Relaxed structures: K2SCl4Br2

In K2SCl4Br2, a fraction x of the Br atoms was replaced by I. Every composition used one cell of 9 atoms with 2 of these sites, and the atoms and the lattice relaxed.

K2SCl4Br2 (I4/m), relaxed in PBEsol (our DFT code):
{"group": "I4/m", "cell": {"a": 6.94, "c": 9.956}, "sites": [["Br", "4e", 0, 0, 0.2489], ["Cl", "8h", 0.2065, 0.2613, 0], ["K", "4d", 0, 0.5, 0.25], ["S", "2a", 0, 0, 0]]}

K2SCl4Br2 (I4/m), relaxed in r2SCAN-L (VASP):
{"group": "I4/m", "cell": {"a": 6.917, "c": 10.12}, "sites": [["Br", "4e", 0, 0, 0.2481], ["Cl", "8h", 0.2026, 0.27, 0], ["K", "4d", 0, 0.5, 0.25], ["S", "2a", 0, 0, 0]]}

K2SCl4IBr (I4), relaxed in PBEsol (our DFT code):
{"group": "I4", "cell": {"a": 7.114, "c": 10.072}, "sites": [["Br", "2a", 0, 0, 0.7485], ["Cl", "8c", 0.1876, 0.2661, 0.9987], ["I", "2a", 0, 0, 0.2627], ["K", "4b", 0, 0.5, 0.2473], ["S", "2a", 0, 0, 0.9994]]}

K2SCl4IBr (I4), relaxed in r2SCAN-L (VASP):
{"group": "I4", "cell": {"a": 7.077, "c": 10.287}, "sites": [["Br", "2a", 0, 0, 0.7489], ["Cl", "8c", 0.1854, 0.2741, 0.9992], ["I", "2a", 0, 0, 0.2593], ["K", "4b", 0, 0.5, 0.2477], ["S", "2a", 0, 0, 0.9996]]}

K2SCl4I2 (I4/m), relaxed in PBEsol (our DFT code):
{"group": "I4/m", "cell": {"a": 7.3, "c": 10.039}, "sites": [["Cl", "8h", 0.172, 0.267, 0], ["I", "4e", 0, 0, 0.2688], ["K", "4d", 0, 0.5, 0.25], ["S", "2a", 0, 0, 0]]}

K2SCl4I2 (I4/m), relaxed in r2SCAN-L (VASP):
{"group": "I4/m", "cell": {"a": 7.281, "c": 10.313}, "sites": [["Cl", "8h", 0.1649, 0.2763, 0], ["I", "4e", 0, 0, 0.2653], ["K", "4d", 0, 0.5, 0.25], ["S", "2a", 0, 0, 0]]}
